Relaxed structures: amorphous Hf55Zr45 oxynitride with 15% N

A learned potential made each cell by melting and quenching, and DFT then relaxed it at 0 K.

A cell of the glass, with its volume free (Hf19N10O55Zr16), relaxed in r2SCAN+rVV10:
100
Lattice="10.7977 0 0 0 10.7977 0 0 0 10.7977" pbc="T T T"
O 1.93 0.426 0.102
O 8.865 4.015 0.126
O 2.013 3.152 0.193
O 6.915 1.987 0.278
N 10.446 1.943 0.431
Hf 5.435 7.353 0.35
Zr 3.263 9.753 0.448
Hf 0.211 4.193 0.523
O 1.681 8.396 0.809
O 5.529 9.396 0.836
O 4.787 0.8 1.033
O 1.866 5.668 1.148
O 4.214 4.304 1.202
Zr 8.21 5.502 1.372
O 9.24 8.695 1.37
Zr 5.415 2.707 1.528
Zr 1.203 1.524 1.7
O 4.049 7.195 1.691
O 6.83 7.003 1.835
O 6.836 4.149 2.032
O 10.089 5.361 1.997
Hf 2.247 7.338 2.431
O 3.238 9.801 2.473
O 3.278 2.253 2.566
Hf 2.599 4.243 2.609
Zr 5.543 10.512 2.693
N 0.765 3.268 2.824
Hf 9.643 9.519 3.032
O 7.814 10.644 3.021
O 0.35 0.275 3.126
N 5.934 1.981 3.449
O 0.913 8.544 3.65
O 8.311 5.554 3.717
O 1.44 5.784 3.653
O 5.769 8.783 3.732
O 8.912 2.962 3.925
Hf 10.353 4.81 3.945
Hf 7.046 7.251 3.865
Zr 6.99 3.984 4.089
O 8.786 8.246 4.269
Zr 2.276 10.167 4.307
O 3.684 4.13 4.384
O 3.284 7.283 4.366
O 4.381 10.779 4.43
Hf 7.821 1.208 4.549
O 5.872 5.684 4.453
Hf 3.942 2.069 4.588
Zr 0.163 1.923 4.783
N 2.092 1.258 5.085
O 10.316 6.363 5.209
Hf 1.322 7.326 5.391
N 9.5 0.688 5.597
Zr 4.133 5.895 5.619
O 0.232 3.712 5.667
Zr 5.412 9.299 5.738
O 7.086 2.868 5.822
O 6.902 10.694 5.836
O 6.944 7.778 5.931
O 2.451 9.102 5.955
O 2.236 5.739 6.311
O 10.753 8.611 6.274
Zr 9.009 7.481 6.42
O 4.595 2.258 6.495
N 4.572 7.653 6.976
O 4.42 10.446 7.039
O 5.354 4.955 7.16
Hf 8.389 0.15 7.352
Zr 1.128 4.526 7.605
O 7.88 6.146 7.634
Hf 6.148 3.118 7.666
O 10.412 5.939 7.69
N 8.806 9.052 7.9
Hf 3.599 1.32 7.975
O 2.038 2.633 8.015
Hf 3.376 8.975 8.043
Hf 6.018 6.731 8.12
Hf 0.166 9.521 8.065
O 1.616 8.016 8.199
O 1.856 10.757 8.26
O 6.909 1.119 8.391
N 9.944 0.786 8.628
O 7.901 3.487 8.645
Zr 9.079 5.179 9.023
O 10.636 3.579 9.117
N 2.265 5.375 9.079
N 4.685 2.632 9.205
Zr 0.843 1.6 9.415
O 6.421 8.289 9.43
O 4.169 10.549 9.428
O 5.22 5.783 9.81
O 10.579 8.568 9.778
O 3.598 8.093 9.94
Hf 3.621 4.252 10.025
Hf 1.404 7.06 10.018
Hf 8.686 2.033 10.051
Zr 6.035 0.306 10.174
Zr 8.583 8.643 10.154
O 10.585 5.925 10.331
O 8.07 6.533 10.357
O 7.987 10.565 10.389

A cell of the glass, with its volume free (Hf20N10O57Zr16), relaxed in r2SCAN+rVV10:
103
Lattice="10.8111 0 0 0 10.8111 0 0 0 10.8111" pbc="T T T"
O 9.802 6.28 0.054
O 3.095 5.657 0.167
O 7.732 8.432 0.175
O 8.202 0.274 0.349
O 2.532 9.92 0.321
Hf 0.944 3.003 0.68
O 5.027 10.435 0.731
O 5.977 1.928 0.948
O 0.139 0.645 0.998
O 4.877 7.969 0.992
Zr 3.806 1.514 1.151
Zr 5.971 3.968 1.153
O 7.442 5.684 1.268
Hf 9.287 4.707 1.377
O 0.665 4.902 1.419
Hf 0.918 9.543 1.433
O 1.434 7.42 1.631
Hf 8.102 9.678 1.839
Zr 3.495 6.715 1.89
O 4.201 3.288 2.015
O 7.754 3.385 2.115
O 1.922 2.055 2.197
O 5.097 5.543 2.198
O 9.825 8.749 2.21
O 10.213 3.097 2.618
O 6.805 8.286 2.697
Zr 5.061 9.554 2.765
O 3.898 0.498 2.921
O 6.688 10.795 2.91
O 9.166 0.366 3.082
Hf 0.285 1.303 3.135
N 9.556 5.635 3.15
Hf 7.493 1.808 3.326
O 2.699 5.45 3.25
Hf 0.776 6.108 3.433
O 3.512 8.275 3.391
N 1.097 10.174 3.441
Zr 7.711 6.644 3.712
Zr 4.49 4.42 3.918
O 5.635 2.483 4.177
Zr 10.138 9.267 4.224
Hf 9.739 3.951 4.574
N 6.027 5.876 4.554
N 0.745 7.718 4.731
Hf 4.108 1.274 4.849
O 8.441 8.251 4.772
O 3.119 3.02 4.903
O 4.742 10.095 4.909
O 0.271 2.168 5.001
N 8.336 2.489 5.011
Hf 2.393 9.096 5.007
N 0.622 5.03 5.329
O 8.537 5.456 5.415
O 3.69 5.388 5.588
O 2.323 0.242 5.764
N 9.675 10.523 5.838
Hf 5.074 6.745 6.084
Hf 2.262 4.199 6.317
O 3.737 8.298 6.39
O 6.878 0.015 6.517
Zr 0.434 0.78 6.514
Zr 0.342 6.769 6.739
O 6.383 8.236 6.737
Hf 8.23 9.269 6.703
Zr 8.008 1.671 6.833
O 4.496 1.239 6.932
O 1.152 8.871 6.902
Zr 5.024 9.897 7.028
O 9.148 7.476 7.248
Hf 7.874 5.638 7.287
O 7.424 3.673 7.353
O 1.431 2.662 7.503
O 5.657 5.491 7.52
O 2.098 5.878 7.599
O 9.792 1.797 7.811
O 9.809 5.062 7.774
O 3.694 3.748 8.086
Zr 2.973 1.497 8.527
Zr 5.696 3.403 8.51
O 3.299 10.123 8.488
Hf 10.635 3.521 8.629
N 8.874 9.907 8.609
O 0.961 0.387 8.654
O 7.113 1.798 8.813
O 0.276 7.348 8.846
Hf 1.397 9.167 8.849
Hf 3.72 5.733 9.085
O 7.669 6.581 9.138
O 5.744 9.894 9.051
O 4.975 7.304 9.337
Zr 9.167 8.006 9.439
O 4.675 1.71 9.634
O 2.563 7.717 9.713
O 1.213 4.423 9.766
Zr 9.866 0.557 9.914
N 5.616 4.697 10.075
Hf 6.418 0.609 10.216
Hf 4.186 9.081 10.167
O 2.376 2.051 10.424
N 9.976 2.786 10.417
O 10.725 9.294 10.407
Zr 0.989 6.3 10.613
Hf 6.483 6.846 10.718

A cell of the glass, with its volume free (Hf20N10O57Zr16), relaxed in r2SCAN+rVV10:
103
Lattice="10.9528 0 0 0 10.9528 0 0 0 10.9528" pbc="T T T"
O 9.059 1.031 0.066
O 3.257 9.271 0.106
O 6.556 2.3 0.259
O 6.597 5.32 0.324
O 3.991 5.737 0.352
Hf 5.564 9.318 0.433
O 0.393 6.641 0.512
O 9.531 3.562 0.589
Hf 7.82 6.95 0.572
O 9.353 8.337 0.57
O 7.232 10.174 0.952
Zr 9.222 10.378 1.217
O 0.351 9.701 1.389
O 3.998 3.466 1.531
O 1.44 3.716 1.479
Zr 7.97 2.372 1.633
Hf 10.667 4.812 1.748
O 6.283 7.663 1.706
Zr 5.263 4.944 1.846
O 2.703 7.578 1.776
Zr 2.277 9.756 1.997
O 9.022 6.214 2.133
O 4.691 9.64 2.42
O 9.258 0.993 2.583
Zr 10.653 7.921 2.569
N 2.794 0.662 2.667
O 6.966 4.086 2.833
Zr 2.525 2.693 2.957
N 6.696 1.362 3.053
O 0.732 6.157 3.062
O 4.664 6.238 3.23
O 9.181 9.352 3.245
N 9.854 3.985 3.424
Hf 4.687 0.393 3.612
Zr 2.608 6.754 3.649
Zr 5.628 8.094 3.602
N 1.424 8.748 3.697
O 4.351 2.411 3.771
O 2.79 4.672 3.968
Zr 8.254 5.285 4.125
Zr 8.157 0.415 4.234
O 7.206 7.039 4.339
O 6.783 9.596 4.431
O 9.862 7.189 4.513
Zr 6.147 2.788 4.563
O 1.504 2.561 4.858
O 3.999 8.189 4.89
Hf 8.445 8.503 5.125
Hf 10.442 3.297 5.172
N 8.889 2.028 5.393
N 3.753 10.91 5.42
O 6.686 4.503 5.456
Hf 2.089 9.389 5.53
N 6.39 1.006 5.667
Hf 2.769 4.546 5.932
O 9.323 5.038 5.912
N 2.19 6.772 5.885
O 4.312 3.039 6.108
Hf 0.121 6.713 6.115
O 8.983 10.271 6.061
O 1.1 0.159 6.264
O 0.722 4.688 6.28
Hf 2.62 1.485 6.383
O 0.298 8.695 6.522
O 8.366 7.487 6.926
O 4.259 5.451 6.993
Hf 3.978 7.457 7.003
Hf 5.263 10.813 7.023
O 5.659 8.683 7.149
Zr 7.895 1.477 7.191
O 2.187 3.185 7.489
Hf 5.612 3.893 7.466
O 2.941 9.13 7.463
Hf 10.547 10.388 7.562
O 7.59 3.452 7.686
Zr 8.588 5.285 7.897
O 3.563 0.658 7.988
O 5.844 1.794 8.04
O 7.16 10.566 8.012
O 10.751 6.354 8.106
O 9.637 1.141 8.224
O 6.534 5.691 8.177
Hf 7.411 8.632 8.346
Hf 0.809 4.435 8.406
N 9.869 3.883 8.671
O 9.458 9.139 8.844
O 3.859 7.22 9.089
O 0.911 10.919 9.054
Zr 2.682 10.157 9.248
O 4.731 3.903 9.386
O 1.349 8.333 9.562
O 8.736 6.441 9.728
O 1.981 5.342 9.76
Hf 5.369 6.045 9.753
Hf 10.442 7.629 9.811
O 5.076 10.576 9.848
Zr 5.198 1.657 9.947
Hf 10.148 2.334 9.909
O 1.06 2.929 9.882
N 6.448 7.912 10.071
O 3.316 1.733 10.537
Zr 2.824 3.662 10.757
Hf 2.451 7.122 10.776

A cell of the glass, with its volume free (Hf19N10O55Zr16), relaxed in r2SCAN+rVV10:
100
Lattice="10.7956 0 0 0 10.7956 0 0 0 10.7956" pbc="T T T"
Hf 7.287 0.614 0.02
O 6.032 2.12 0.196
N 4.249 7.735 0.69
O 9.698 8.018 0.798
O 9.531 5.125 0.855
Zr 4.714 3.511 1.007
O 1.628 8.071 0.957
O 3.664 10.367 0.963
Zr 8.047 6.367 1.347
O 2.967 2.39 1.433
O 1.026 5.693 1.537
Hf 0.144 9.475 1.467
Hf 2.875 6.437 1.605
O 6.705 10.147 1.588
O 0.093 3.038 1.858
O 6.996 4.773 1.859
O 7.852 1.671 2.034
O 4.435 5.239 2.034
Hf 4.936 9.149 2.019
O 1.135 0.325 2.594
O 9.48 10.356 2.61
O 5.259 2.896 2.897
Hf 10.525 4.91 2.866
Zr 1.67 2.219 2.979
Hf 7.296 3.251 3.113
O 9.027 6.427 3.094
O 5.852 7.479 3.245
Zr 7.625 0.122 3.364
O 0.353 8.659 3.371
O 3.432 8.975 3.444
O 2.928 6.455 3.696
O 1.312 4.012 3.876
Hf 4.909 5.659 3.944
O 9.164 3.65 3.962
O 5.706 10.09 3.961
Hf 0.032 10.585 4.312
O 3.275 1.615 4.356
O 0.429 6.276 4.375
Hf 1.881 8.005 4.494
O 6.842 1.785 4.625
O 8.048 9.175 4.622
O 6.376 4.428 4.67
Zr 9.464 7.445 4.831
Hf 3.903 10.493 4.838
O 9.104 0.737 4.921
O 0.677 1.68 5.031
O 3.72 4.3 4.989
Hf 6.248 8.282 5.148
Zr 5.024 2.665 5.228
O 1.962 10.08 5.218
O 7.667 6.809 5.515
Zr 1.799 4.98 5.571
Zr 9.53 2.738 5.788
N 5.129 6.599 5.794
N 10.362 9.15 5.882
O 4.55 9.117 6.242
N 1.935 7.101 6.387
Zr 2.233 1.495 6.521
O 0.08 4.09 6.483
N 4.331 0.968 6.563
Hf 6.676 5.339 6.577
O 9.959 6.589 6.624
Zr 8.739 10.253 6.626
O 8.332 4.126 6.722
O 2.382 3.429 7.098
O 5.623 3.597 7.071
O 7.018 9.164 7.141
Hf 3.811 7.277 7.176
O 9.503 1.298 7.384
Hf 0.114 8.026 7.641
O 1.357 0.369 7.826
Hf 9.713 5.025 8.094
Zr 5.242 10.222 8.119
O 6.701 6.499 8.239
O 3.833 5.592 8.267
N 9.519 9.515 8.452
O 6.494 1.06 8.698
N 4.44 8.268 8.862
Zr 10.537 0.44 9.027
Hf 5.657 2.86 8.957
Hf 7.805 8.096 8.994
Zr 2.491 4.199 9.058
N 9.565 6.883 9.083
O 1.461 7.838 9.202
O 8.773 3.76 9.349
O 3.618 10.698 9.271
N 0.505 4.782 9.476
N 3.756 2.672 9.671
O 6.817 9.707 9.755
O 0.989 2.168 9.923
Zr 5.077 6.461 9.945
O 5.749 4.515 10.145
Hf 2.976 8.943 10.256
O 9.217 1.202 10.452
Hf 2.67 1.15 10.602
Zr 0.231 6.676 10.569
O 1.09 10.376 10.578
Zr 10.173 3.283 10.675
O 3.202 5.315 10.701
O 6.94 7.202 10.689

A cell of the glass, with its volume free (Hf20N10O57Zr16), relaxed in r2SCAN+rVV10:
103
Lattice="10.8998 0 0 0 10.8998 0 0 0 10.8998" pbc="T T T"
O 7.848 3.562 0.138
Hf 9.591 4.856 0.113
Hf 3.611 5.672 0.082
O 8.576 0.456 0.248
O 5.052 4.057 0.346
Zr 1.647 2.668 0.644
O 10.474 9.055 0.552
N 6.011 0.559 0.731
O 10.615 6.568 0.768
O 7.493 8.48 0.816
Hf 0.949 10.376 1.132
Zr 7.587 1.922 1.314
O 0.121 3.853 1.504
N 3.57 1.961 1.574
O 2.642 4.465 1.583
O 8.418 5.899 1.593
O 1.835 7.76 1.565
Hf 6.306 6.912 1.736
Hf 9.293 7.934 1.845
O 4.332 6.515 1.873
O 2.99 10.193 2.217
O 0.998 1.325 2.269
Zr 0.94 5.762 2.339
Hf 4.578 3.828 2.356
Zr 4.84 0.463 2.51
O 5.933 2.354 2.666
O 6.309 4.985 2.734
O 5.361 8.758 2.741
Zr 3.314 8.12 2.875
N 8.65 2.68 3.006
O 0.56 9.838 3.117
O 8.851 9.511 3.154
Hf 8.242 4.761 3.275
O 7.578 7.344 3.33
O 10.435 7.271 3.399
O 6.744 0.132 3.462
Zr 10.823 2.689 3.515
O 2.43 6.382 3.628
N 10.595 4.747 3.836
Hf 2.009 0.177 3.909
Zr 6.964 9.083 4.093
O 3.799 4.047 4.186
N 3.997 0.645 4.499
Hf 8.01 1.345 4.539
N 1.633 2.099 4.712
Zr 10.155 9.816 4.696
O 3.046 8.916 4.774
N 10.033 1.099 4.883
O 8.215 5.4 5.155
O 5.171 6.006 5.346
Hf 10.281 6.269 5.255
Zr 3.538 2.472 5.388
Zr 3.156 5.737 5.447
O 8.178 10.246 5.564
O 1.141 10.361 5.671
O 7.39 2.709 5.75
O 5.824 8.905 5.848
O 1.258 6.524 5.854
O 10.381 8.303 6.039
Zr 4.258 10.159 6.102
Zr 6.522 5.015 6.298
Hf 0.576 1.484 6.442
O 2.676 4.166 6.619
O 5.138 3.315 6.732
O 10.886 3.314 6.691
O 5.876 0.423 6.773
Zr 1.576 8.362 6.767
O 3.331 7.079 7.04
O 7.949 7.784 7.022
O 2.831 1.515 7.184
O 9.93 5.794 7.201
Zr 7.241 9.611 7.376
Zr 6.835 2.008 7.672
N 3.11 9.53 7.681
O 7.564 3.999 7.963
O 6.105 6.057 7.986
O 9.054 1.885 8.089
Hf 9.645 3.955 8.053
O 0.464 0.321 8.166
Hf 3.622 3.49 8.221
Hf 9.346 7.368 8.327
Zr 4.599 7.456 8.548
O 0.518 7.858 8.554
Hf 2.504 0.16 8.939
O 7.347 0.338 8.853
O 8.968 9.436 8.88
O 6.045 8.912 8.956
O 5.602 2.868 9.127
O 4.105 5.215 9.054
Hf 9.696 0.446 9.358
O 4.357 0.237 9.592
N 8.625 5.846 9.55
Hf 6.585 4.862 9.674
N 2.74 2.45 9.797
O 10.564 3.635 9.75
O 3.388 7.569 10.13
O 1.926 9.727 10.399
O 1.689 5.709 10.454
Hf 1.264 7.682 10.468
Hf 6.956 10.056 10.504
O 0.363 0.976 10.749
Hf 4.598 1.875 10.653
O 5.85 6.463 10.67

A cell of the glass, with its volume free (Hf20N10O57Zr16), relaxed in r2SCAN+rVV10:
103
Lattice="10.7439 0 0 0 10.7439 0 0 0 10.7439" pbc="T T T"
O 3.722 2.33 0.122
Hf 9.054 4.443 0.051
Zr 3.557 5.833 0.142
Hf 8.408 7.595 0.178
O 1.231 1.464 0.846
O 6.518 7.654 0.811
Zr 5.93 9.65 0.808
Hf 5.553 3.242 0.894
O 7.606 3.217 0.881
Zr 10.742 10.513 0.86
O 2.366 4.476 1.088
N 3.91 10.392 1.147
O 9.216 0.999 1.23
O 3.931 7.725 1.248
O 10.584 3.82 1.282
O 6.586 0.797 1.371
O 8.897 6.04 1.423
O 9.767 8.701 1.384
O 4.976 5.162 1.728
Hf 3.039 1.414 1.88
O 1.528 9.447 1.86
O 1.525 6.722 2.335
Hf 5.452 6.934 2.472
N 4.73 2.482 2.634
Zr 1.145 4.844 2.831
Hf 3.405 9.223 2.896
N 5.72 9.27 2.867
Hf 8.831 1.896 2.999
Zr 0.13 7.921 3
O 2.043 2.77 3.22
Zr 5.761 0.667 3.381
O 7.173 6.942 3.449
O 7.604 3.503 3.502
Zr 8.542 5.395 3.478
O 10.496 0.706 3.671
O 10.156 3.333 3.781
N 3.476 0.281 3.876
O 4.082 7.465 3.944
N 10.417 6.045 3.999
O 9.105 8.703 4.022
N 7.73 0.603 4.162
O 2.649 5.067 4.244
Zr 3.842 3.475 4.299
O 5.407 4.917 4.568
Zr 7.084 8.782 4.578
Zr 0.737 2.183 4.742
O 0.966 8.83 4.707
Zr 9.867 10.113 5.235
O 5.622 10.307 5.279
O 5.397 2.169 5.358
Hf 6.941 3.74 5.431
N 8.128 5.369 5.495
O 2.621 2.379 5.732
Hf 4.467 6.384 5.658
Hf 3.923 0.657 5.942
O 6.166 7.604 5.976
Hf 10.217 5.702 6.082
O 8.24 2.329 6.152
O 0.384 3.755 6.179
N 8.114 9.706 6.325
Hf 7.042 0.664 6.432
O 10.656 1.129 6.378
O 3.786 4.615 6.575
Hf 1.706 8.354 6.62
O 3.691 8.033 6.668
O 2.393 10.435 6.743
N 1.232 6.364 7.067
O 9.244 7.203 7.109
O 10.633 9.476 7.123
Hf 2.061 3.78 7.375
O 6.727 3.987 7.492
O 5.274 0.254 7.567
Zr 9.641 2.681 7.661
O 9.296 4.64 7.681
O 5.473 6.142 7.693
Hf 7.658 6.057 7.651
O 3.807 2.376 7.993
Hf 5.256 8.209 8.052
Zr 1.039 0.28 8.203
O 8.181 0.698 8.285
Zr 4.942 4.126 8.281
Hf 8.847 9.317 8.27
N 0.961 2.395 8.529
O 7.216 8.032 8.554
O 1.679 8.65 8.657
Hf 0.655 6.757 9.061
O 2.676 4.62 9.168
Hf 4.35 0.965 9.361
O 4.096 7.336 9.428
O 9.839 7.925 9.519
O 2.537 0.082 9.566
O 4.927 9.628 9.625
O 10.344 10.55 9.63
O 9.176 2.693 9.664
O 8.053 5.854 9.715
O 6.067 2.008 9.824
O 0.09 4.96 9.808
O 5.165 4.666 10.152
Hf 7.906 1.22 10.35
Zr 2.975 8.863 10.383
O 7.801 9.809 10.385
Zr 1.273 3.334 10.522
O 1.872 7.059 10.582
